Relaxed surfaces of ScNiC2 (P4/nmm)

Miller indices refer to the conventional cell with roughly a = 3.4 Å, c = 7.1 Å. A slab's termination, or an adsorbate's site, needn't be the most stable one. Unless it was free, the lattice is the bulk crystal's, which may come from another functional.

A (001) slab (4 C, 2 Ni and 2 Sc atoms), relaxed in RPBE:
8
Lattice="3.3991 0 0 0 3.3991 0 0 0 20.0637" pbc="T T F"
C 2.549 2.549 7.399
Sc 0.85 0.85 7.629
C 2.549 2.549 8.786
Ni 2.549 0.85 10.032
Ni 0.85 2.549 10.032
C 0.85 0.85 11.277
Sc 2.549 2.549 12.435
C 0.85 0.85 12.665

A (001) slab with H added as an adsorbate (16 C, 1 H, 8 Ni and 8 Sc atoms), relaxed in RPBE with the first 20 atoms held:
33
Lattice="6.7982 0 0 0 6.7982 0 0 0 20.0637" pbc="T T F"
C 2.549 2.549 6.149
C 5.948 2.549 6.149
C 2.549 5.948 6.149
C 5.948 5.948 6.149
Sc 0.85 0.85 6.379
Sc 4.249 0.85 6.379
Sc 0.85 4.249 6.379
Sc 4.249 4.249 6.379
C 2.549 2.549 7.536
C 5.948 2.549 7.536
C 2.549 5.948 7.536
C 5.948 5.948 7.536
Ni 2.549 0.85 8.782
Ni 5.948 0.85 8.782
Ni 0.85 2.549 8.782
Ni 4.249 2.549 8.782
Ni 2.549 4.249 8.782
Ni 5.948 4.249 8.782
Ni 0.85 5.948 8.782
Ni 4.249 5.948 8.782
C 4.249 0.837 10.03
C 0.85 4.232 10.017
C 4.249 4.235 10.028
C 0.85 0.898 10.05
Sc 2.594 2.55 11.113
Sc 5.904 2.55 11.113
Sc 2.548 5.916 11.173
Sc 5.95 5.916 11.173
C 4.249 0.823 11.417
C 0.85 4.196 11.401
C 4.249 4.222 11.42
C 0.85 0.716 11.496
H 0.85 1.54 12.269

A (001) slab with H added as an adsorbate (16 C, 1 H, 8 Ni and 8 Sc atoms), relaxed in RPBE with the first 20 atoms held:
33
Lattice="6.7982 0 0 0 6.7982 0 0 0 20.0637" pbc="T T F"
C 2.549 2.549 6.149
C 5.948 2.549 6.149
C 2.549 5.948 6.149
C 5.948 5.948 6.149
Sc 0.85 0.85 6.379
Sc 4.249 0.85 6.379
Sc 0.85 4.249 6.379
Sc 4.249 4.249 6.379
C 2.549 2.549 7.536
C 5.948 2.549 7.536
C 2.549 5.948 7.536
C 5.948 5.948 7.536
Ni 2.549 0.85 8.782
Ni 5.948 0.85 8.782
Ni 0.85 2.549 8.782
Ni 4.249 2.549 8.782
Ni 2.549 4.249 8.782
Ni 5.948 4.249 8.782
Ni 0.85 5.948 8.782
Ni 4.249 5.948 8.782
C 4.249 0.85 10.032
C 0.85 4.249 10.032
C 4.249 4.249 10.033
C 0.85 0.85 10.076
Sc 2.577 2.577 11.123
Sc 5.92 2.577 11.123
Sc 2.577 5.92 11.123
Sc 5.92 5.92 11.123
C 4.249 0.85 11.421
C 0.85 4.249 11.421
C 4.249 4.249 11.43
C 0.85 0.85 11.5
H 0.85 0.85 12.586

A (001) slab with CO added as an adsorbate (17 C, 8 Ni, 1 O and 8 Sc atoms), relaxed in RPBE with the first 20 atoms held:
34
Lattice="6.7982 0 0 0 6.7982 0 0 0 20.0637" pbc="T T F"
C 2.549 2.549 6.149
C 5.948 2.549 6.149
C 2.549 5.948 6.149
C 5.948 5.948 6.149
Sc 0.85 0.85 6.379
Sc 4.249 0.85 6.379
Sc 0.85 4.249 6.379
Sc 4.249 4.249 6.379
C 2.549 2.549 7.536
C 5.948 2.549 7.536
C 2.549 5.948 7.536
C 5.948 5.948 7.536
Ni 2.549 0.85 8.782
Ni 5.948 0.85 8.782
Ni 0.85 2.549 8.782
Ni 4.249 2.549 8.782
Ni 2.549 4.249 8.782
Ni 5.948 4.249 8.782
Ni 0.85 5.948 8.782
Ni 4.249 5.948 8.782
C 0.828 0.85 10.045
C 4.255 0.85 9.997
C 0.854 4.249 10.001
C 4.258 4.249 10.012
Sc 2.61 2.598 11.136
Sc 5.911 2.601 11.135
Sc 2.61 5.899 11.136
Sc 5.911 5.896 11.135
C 4.255 0.85 11.384
C 0.863 4.249 11.389
C 4.261 4.249 11.419
C 0.921 0.85 11.514
C 0.45 0.85 12.748
O 0.253 0.85 13.935

A (001) slab with CO added as an adsorbate (17 C, 8 Ni, 1 O and 8 Sc atoms), relaxed in RPBE with the first 20 atoms held:
34
Lattice="6.7982 0 0 0 6.7982 0 0 0 20.0637" pbc="T T F"
C 2.549 2.549 6.149
C 5.948 2.549 6.149
C 2.549 5.948 6.149
C 5.948 5.948 6.149
Sc 0.85 0.85 6.379
Sc 4.249 0.85 6.379
Sc 0.85 4.249 6.379
Sc 4.249 4.249 6.379
C 2.549 2.549 7.536
C 5.948 2.549 7.536
C 2.549 5.948 7.536
C 5.948 5.948 7.536
Ni 2.549 0.85 8.782
Ni 5.948 0.85 8.782
Ni 0.85 2.549 8.782
Ni 4.249 2.549 8.782
Ni 2.549 4.249 8.782
Ni 5.948 4.249 8.782
Ni 0.85 5.948 8.782
Ni 4.249 5.948 8.782
C 0.787 0.81 10.007
C 4.263 0.813 10
C 0.853 4.26 9.986
C 4.289 4.284 10.025
Sc 2.615 5.917 11.099
Sc 5.953 5.921 11.128
Sc 5.958 2.547 11.273
C 0.982 0.841 11.402
C 4.258 0.868 11.378
C 4.265 4.221 11.411
C 0.905 4.274 11.357
Sc 2.63 2.566 11.739
C 0.686 1.627 12.585
O 1.62 1.901 13.458

A (001) slab with CO added as an adsorbate (17 C, 8 Ni, 1 O and 8 Sc atoms), relaxed in RPBE with the first 20 atoms held:
34
Lattice="6.7982 0 0 0 6.7982 0 0 0 20.0637" pbc="T T F"
C 2.549 2.549 6.149
C 5.948 2.549 6.149
C 2.549 5.948 6.149
C 5.948 5.948 6.149
Sc 0.85 0.85 6.379
Sc 4.249 0.85 6.379
Sc 0.85 4.249 6.379
Sc 4.249 4.249 6.379
C 2.549 2.549 7.536
C 5.948 2.549 7.536
C 2.549 5.948 7.536
C 5.948 5.948 7.536
Ni 2.549 0.85 8.782
Ni 5.948 0.85 8.782
Ni 0.85 2.549 8.782
Ni 4.249 2.549 8.782
Ni 2.549 4.249 8.782
Ni 5.948 4.249 8.782
Ni 0.85 5.948 8.782
Ni 4.249 5.948 8.782
C 0.868 0.868 10.036
C 4.231 0.868 10.036
C 0.868 4.231 10.036
C 4.231 4.231 10.036
Sc 2.549 2.548 11.201
Sc 5.949 2.549 11.189
Sc 2.55 5.948 11.189
Sc 5.949 5.948 11.25
C 0.82 0.819 11.418
C 4.278 0.819 11.418
C 0.82 4.277 11.417
C 4.279 4.277 11.417
C 2.55 2.509 13.541
O 2.55 2.476 14.688

A (001) slab (16 C, 8 Ni and 8 Sc atoms), relaxed in RPBE with the first 20 atoms held:
32
Lattice="6.7982 0 0 0 6.7982 0 0 0 20.0637" pbc="T T F"
C 2.549 2.549 6.149
C 5.948 2.549 6.149
C 2.549 5.948 6.149
C 5.948 5.948 6.149
Sc 0.85 0.85 6.379
Sc 4.249 0.85 6.379
Sc 0.85 4.249 6.379
Sc 4.249 4.249 6.379
C 2.549 2.549 7.536
C 5.948 2.549 7.536
C 2.549 5.948 7.536
C 5.948 5.948 7.536
Ni 2.549 0.85 8.782
Ni 5.948 0.85 8.782
Ni 0.85 2.549 8.782
Ni 4.249 2.549 8.782
Ni 2.549 4.249 8.782
Ni 5.948 4.249 8.782
Ni 0.85 5.948 8.782
Ni 4.249 5.948 8.782
C 0.847 0.848 10.035
C 4.249 0.849 10.035
C 0.848 4.25 10.035
C 4.25 4.25 10.034
Sc 2.549 2.55 11.191
Sc 5.946 2.549 11.19
Sc 2.548 5.948 11.19
Sc 5.948 5.949 11.188
C 0.849 0.849 11.421
C 4.248 0.85 11.421
C 0.85 4.249 11.421
C 4.249 4.249 11.421
